Relaxed crystal structures

TlCuO (I-4m2), relaxed in r2SCAN:
{"group": "I-4m2", "cell": {"a": 8.64, "c": 6.106}, "sites": [["Tl", "8i", 0.2897, 0, 0.0025], ["Cu", "8g", 0.353, 0.353, 0], ["O", "8i", 0.285, 0, 0.4046]]}

Ba2CuPO (P63/mmc), relaxed in r2SCAN:
{"group": "P6_3/mmc", "cell": {"a": 4.083, "c": 15.552}, "sites": [["Ba", "4f", "1/3", "2/3", 0.099], ["Cu", "2b", 0, 0, 0.25], ["P", "2d", "1/3", "2/3", 0.75], ["O", "2a", 0, 0, 0]]}

K3CuO (Pm-3m), relaxed in r2SCAN:
{"group": "Pm-3m", "cell": {"a": 5.264}, "sites": [["K", "3c", 0, 0.5, 0.5], ["Cu", "1a", 0, 0, 0], ["O", "1b", 0.5, 0.5, 0.5]]}

TlCuO (Cmcm), relaxed in r2SCAN:
{"group": "Cmcm", "cell": {"a": 5.727, "b": 7.907, "c": 5.026}, "sites": [["Tl", "4c", 0, 0.6603, 0.25], ["Cu", "4a", 0, 0, 0], ["O", "4c", 0, 0.1659, 0.25]]}

YCuOSe (P4/nmm), relaxed in LDA:
{"group": "P4/nmm", "origin": 2, "cell": {"a": 3.804, "c": 8.475}, "sites": [["Y", "2c", 0.25, 0.25, 0.1312], ["Cu", "2b", 0.75, 0.25, 0.5], ["O", "2a", 0.75, 0.25, 0], ["Se", "2c", 0.25, 0.25, 0.6827]]}

CuScOSe (P4/nmm), relaxed in LDA:
{"group": "P4/nmm", "origin": 2, "cell": {"a": 3.613, "c": 8.497}, "sites": [["Sc", "2c", 0.25, 0.25, 0.1176], ["Cu", "2b", 0.75, 0.25, 0.5], ["O", "2a", 0.75, 0.25, 0], ["Se", "2c", 0.25, 0.25, 0.6959]]}

YCuOSe (R-3m), relaxed in LDA:
{"group": "R-3m", "cell": {"a": 3.808, "c": 30.09}, "sites": [["Y", "6c", 0, 0, 0.3794], ["Cu", "6c", 0, 0, 0.1908], ["O", "6c", 0, 0, 0.3055], ["Se", "6c", 0, 0, 0.1103]]}

CuRhO2 (R-3m), relaxed in LDA:
{"group": "R-3m", "cell": {"a": 3.044, "c": 16.719}, "sites": [["Cu", "3a", 0, 0, 0], ["Rh", "3b", 0, 0, 0.5], ["O", "6c", 0, 0, 0.1075]]}

KTlCu2O2 (Imm2), relaxed in r2SCAN:
{"group": "Imm2", "cell": {"a": 9.21, "b": 8.527, "c": 5.761}, "sites": [["Tl", "4c", 0.2853, 0, 0.01], ["K", "4d", 0, 0.3016, -0.0009], ["Cu", "8e", 0.359, 0.3502, -0.0097], ["O", "4c", 0.2807, 0, 0.4601], ["O", "4d", 0, 0.3, 0.5157]]}
